Relaxed surfaces of SnV3 (Pm-3n)

Miller indices refer to the conventional cell with roughly a = 5.0 Å. A slab's termination, or an adsorbate's site, needn't be the most stable one. Unless it was free, the lattice is the bulk crystal's, which may come from another functional.

A (100) slab (12 Sn and 36 V atoms, net moment 2.9 μB), relaxed in r2SCAN:
48
Lattice="7.0972 0 0 0 7.1194 0 0 0 29.6389" pbc="T T F"
V 1.713 1.902 7.457
Sn 3.656 3.688 8.277
Sn 6.98 7.043 8.266
V 4.361 1.004 8.707
V 6.313 2.63 8.693
V 0.905 4.45 8.696
V 2.627 6.283 8.677
V 5.391 5.267 9.739
V 1.809 1.713 9.759
V 4.421 2.607 10.935
V 0.869 6.169 10.948
V 6.251 0.861 11.023
V 2.712 4.419 11.038
Sn 0.013 3.52 11.134
Sn 3.574 7.064 11.113
V 1.814 1.797 12.318
V 5.364 5.355 12.292
Sn 3.606 3.524 13.529
Sn 0.051 7.082 13.524
V 4.455 0.871 13.559
V 6.277 2.6 13.632
V 0.912 4.43 13.568
V 2.73 6.165 13.621
V 1.826 1.697 14.817
V 5.371 5.257 14.822
V 4.467 2.605 16.018
V 0.921 6.159 16.007
V 6.286 0.87 16.07
Sn 0.05 3.522 16.115
V 2.742 4.431 16.08
Sn 3.591 7.084 16.11
V 1.834 1.795 17.347
V 5.383 5.357 17.321
Sn 3.623 3.504 18.526
Sn 0.088 7.079 18.505
V 4.485 0.859 18.601
V 0.946 4.421 18.616
V 6.328 2.609 18.691
V 2.777 6.167 18.704
V 1.807 1.707 19.9
V 5.388 5.272 19.88
V 6.293 0.89 20.943
V 2.837 4.564 20.932
V 0.885 6.189 20.946
V 4.57 2.723 20.962
Sn 3.542 0.128 21.361
Sn 0.218 3.483 21.373
V 5.484 5.462 22.182

A (100) slab (6 Sn and 18 V atoms, net moment 0.3 μB), relaxed in r2SCAN with the first 8 atoms held:
24
Lattice="5.0263 0 0 -0.0158 5.0263 0 0 0 28.414" pbc="T T F"
Sn 2.529 2.537 12.338
V 1.264 5.018 12.306
V 3.793 0.056 12.37
V 5.014 2.573 13.595
V 2.501 3.801 14.819
Sn 0.032 0.032 14.851
V 2.573 1.288 14.883
V 0.059 2.517 16.108
Sn 2.555 2.486 7.083
V 3.72 0.015 7.523
V 1.339 4.96 7.519
V 0.018 2.554 8.487
V 2.466 3.763 9.742
V 2.549 1.272 9.819
Sn 5.024 0.006 9.886
V 0.049 2.493 11.064
Sn 2.54 2.563 17.333
V 1.289 0.017 17.356
V 3.822 0.084 17.428
V -0.006 2.584 18.668
V 2.611 1.354 19.825
V 2.553 3.748 19.818
Sn 0.086 0.042 20.002
V 5.017 2.527 21.043

A (211) slab (10 Sn and 30 V atoms), relaxed in r2SCAN:
40
Lattice="7.1194 0 0 0 8.6785 0 0 0 23.7306" pbc="T T F"
Sn 6.984 2.745 7.517
V 2.393 3.785 7.503
Sn 0.135 7.085 7.517
V 4.726 8.123 7.503
V 1.861 0.666 7.788
V 5.259 5.005 7.788
V 4.372 2.175 8.283
V 2.747 6.514 8.284
V 6.212 0.707 9.315
V 0.907 5.046 9.315
V 1.7 2.184 9.736
V 5.42 6.523 9.736
Sn 3.551 0.006 9.881
Sn 3.569 4.345 9.88
V 6.213 3.598 10.222
V 0.907 7.937 10.222
V 4.478 2.162 11.378
V 2.641 6.501 11.378
Sn 0 1.447 11.865
V 1.786 3.616 11.865
Sn 0 5.786 11.865
V 5.334 7.955 11.865
V 2.641 0.731 12.353
V 4.478 5.07 12.352
V 6.213 3.634 13.509
V 0.907 7.973 13.509
Sn 3.569 2.888 13.85
Sn 3.551 7.227 13.85
V 5.42 0.709 13.995
V 1.7 5.048 13.995
V 0.907 2.186 14.416
V 6.212 6.525 14.416
V 2.747 0.718 15.447
V 4.372 5.058 15.447
V 5.259 2.227 15.943
V 1.861 6.566 15.943
Sn 0.135 0.148 16.214
V 2.393 3.447 16.228
Sn 6.984 4.487 16.214
V 4.726 7.787 16.227

A (210) slab (20 Sn and 60 V atoms), relaxed in r2SCAN:
80
Lattice="5.0263 0 0 0.0945 22.45 0 0 0 25.8133" pbc="T T F"
Sn 0.176 22.321 7.214
V 4.99 15.718 8.047
Sn 2.54 3.271 8.127
Sn 2.493 14.536 8.117
V 0.022 4.497 8.205
V 2.548 0.361 8.409
V 3.811 9.158 8.485
V 2.562 11.679 8.473
V 2.616 17.374 8.498
V 3.868 20.308 8.546
V 2.531 6.062 8.588
V 1.352 9.043 8.606
V 1.443 20.184 8.559
V 0.036 2.159 8.933
V 5.031 13.401 8.97
Sn 5.03 6.85 9.503
Sn 0.084 18.007 9.531
V 5.046 11.145 9.981
V 5.084 22.405 10.052
V 2.573 1.729 10.534
V 1.304 4.529 10.499
V 3.803 4.507 10.493
V 2.591 12.947 10.542
V 3.817 15.704 10.519
V 2.522 7.277 10.703
V 1.334 15.685 10.663
V 2.579 18.474 10.687
Sn 2.607 21.328 10.746
Sn 2.577 10.125 10.762
V 0.082 8.997 11.319
V 0.128 20.197 11.295
Sn 0.046 2.276 11.709
Sn 5.075 13.426 11.733
V 0.041 6.696 12.3
V 5.078 17.946 12.352
V 3.812 0.032 12.845
V 2.543 2.762 12.85
Sn 2.545 5.603 12.905
V 3.831 11.217 12.9
V 2.533 14.011 12.854
Sn 2.593 16.828 12.905
V 1.355 22.44 12.911
V 2.548 8.444 12.96
V 1.279 11.174 12.965
V 2.652 19.645 12.957
V 0.024 4.51 13.509
V 0.108 15.711 13.459
Sn 5.045 8.93 14.101
Sn 0.11 20.23 14.078
V 5.009 2.21 14.491
V 5.057 13.46 14.515
Sn 2.514 1.081 15.049
V 2.568 3.929 15.106
Sn 2.578 12.329 15.065
V 2.606 15.182 15.124
V 3.852 17.972 15.148
V 1.287 6.698 15.317
V 3.786 6.677 15.31
V 2.518 9.477 15.275
V 1.369 17.952 15.292
V 2.594 20.71 15.269
V 0.044 0.061 15.83
V 0.102 11.25 15.758
Sn 0.061 4.356 16.306
Sn 0.075 15.649 16.28
V 0.155 20.256 16.841
V 5.054 9.046 16.877
V 3.737 2.165 17.205
V 2.559 5.144 17.222
V 1.279 2.049 17.324
V 1.317 13.348 17.265
V 3.742 13.472 17.252
V 2.569 16.283 17.313
V 2.624 21.979 17.338
V 2.542 10.845 17.401
V 0.042 6.708 17.605
Sn 2.55 7.935 17.682
Sn 2.693 19.121 17.694
V 0.195 17.939 17.764
Sn 5.009 11.334 18.596

A (111) slab (16 Sn and 48 V atoms, net moment 0.4 μB), relaxed in r2SCAN:
64
Lattice="7.1194 0 0 0 12.2797 0 0 0 26.2532" pbc="T T F"
V 6.407 1.552 7.481
V 6.05 10.908 7.614
V 1.692 12.162 7.588
Sn 3.465 10.027 7.875
Sn 0.076 4.186 7.968
V 4.492 3.472 8.712
V 4.457 0.535 8.764
V 0.97 6.882 8.819
V 5.441 8.169 8.837
V 0.852 9.768 8.83
V 1.772 2.011 8.891
Sn 3.586 6.075 9.347
Sn 7.083 0.032 9.677
V 2.66 11.73 10.141
V 6.2 2.656 10.236
V 1.748 4.09 10.243
V 6.277 5.665 10.158
V 2.675 8.693 10.24
V 5.278 10.216 10.157
Sn 3.592 2.048 10.964
Sn 0.012 8.227 11.011
V 4.488 4.645 11.646
V 1.864 6.159 11.623
V 4.492 7.618 11.578
V 0.949 1.601 11.673
V 5.343 0.001 11.754
V 0.935 10.778 11.774
Sn 0.008 4.15 12.42
Sn 3.572 10.207 12.378
V 2.651 0.517 13.14
V 5.326 2.092 13.12
V 2.656 3.594 13.071
V 1.766 8.188 13.133
V 6.211 9.763 13.113
V 6.215 6.686 13.182
Sn 3.568 6.131 13.833
Sn 0.012 0.073 13.875
V 1.783 10.279 14.5
V 4.494 11.783 14.479
V 5.423 4.121 14.63
V 0.928 5.635 14.607
V 4.509 8.679 14.58
V 0.932 2.662 14.675
Sn 3.572 2.054 15.242
Sn 0.032 8.233 15.289
V 6.234 1.587 16.013
V 5.308 6.191 16.01
V 2.641 7.624 16.017
V 1.718 0.064 16.096
V 2.717 4.615 16.095
V 6.22 10.831 16.112
Sn 3.524 10.249 16.576
Sn 0.026 4.205 16.906
V 4.412 0.512 17.424
V 1.881 2.112 17.416
V 4.53 3.398 17.434
V 5.332 8.269 17.362
V 0.932 6.808 17.541
V 0.897 9.746 17.489
Sn 3.636 6.094 18.285
Sn 7.024 0.253 18.378
V 2.491 11.653 18.639
V 5.251 10.398 18.665
V 2.848 8.728 18.772

A (310) slab (14 Sn and 42 V atoms), relaxed in r2SCAN:
56
Lattice="5.0263 0 0 0.063 15.8796 0 0 0 25.6164" pbc="T T F"
V 2.229 0.375 7.697
V 0.444 13.826 7.656
Sn 2.459 3.198 7.769
V 4.957 4.36 7.859
Sn 0.185 11.008 7.92
V 4.979 1.96 8.463
V 2.588 5.948 8.54
V 1.458 8.738 9.052
V 3.849 8.869 9.067
V 2.653 11.285 9.27
Sn 2.764 14.156 9.359
V 0.254 15.535 9.395
Sn 0.061 6.438 9.62
V 2.491 1.135 9.902
V 0.232 13.037 10.073
V 3.78 4.04 10.285
V 1.277 3.967 10.417
V 5.064 10.651 10.792
V 2.553 6.723 10.865
Sn 4.982 1.633 11.201
Sn 2.591 9.544 11.433
V 2.609 12.37 11.534
V 0.1 8.316 11.706
V 1.294 15.037 11.819
V 3.833 15.07 11.85
V 2.448 1.98 12.333
V 5.031 5.923 12.396
Sn 2.545 4.747 12.807
Sn 0.063 12.687 12.807
V 0.059 3.572 13.218
V 2.641 7.514 13.281
V 1.32 10.304 13.764
V 3.858 10.337 13.795
V 4.99 1.179 13.907
V 2.544 13.004 14.08
Sn 2.561 15.83 14.181
Sn 0.108 7.861 14.413
V 2.537 2.772 14.749
V 0.089 14.723 14.822
V 3.813 5.527 15.197
V 1.31 5.455 15.329
V 4.92 12.337 15.541
V 2.598 8.36 15.712
Sn 5.029 3.056 15.994
V 4.897 9.839 16.218
Sn 2.387 11.219 16.256
V 2.5 14.09 16.345
V 1.241 0.625 16.547
V 3.632 0.757 16.562
V 2.502 3.547 17.074
V 0.111 7.536 17.151
Sn 4.968 14.366 17.694
V 0.133 5.135 17.754
Sn 2.631 6.297 17.845
V 2.86 9.119 17.916
V 4.71 11.548 17.958
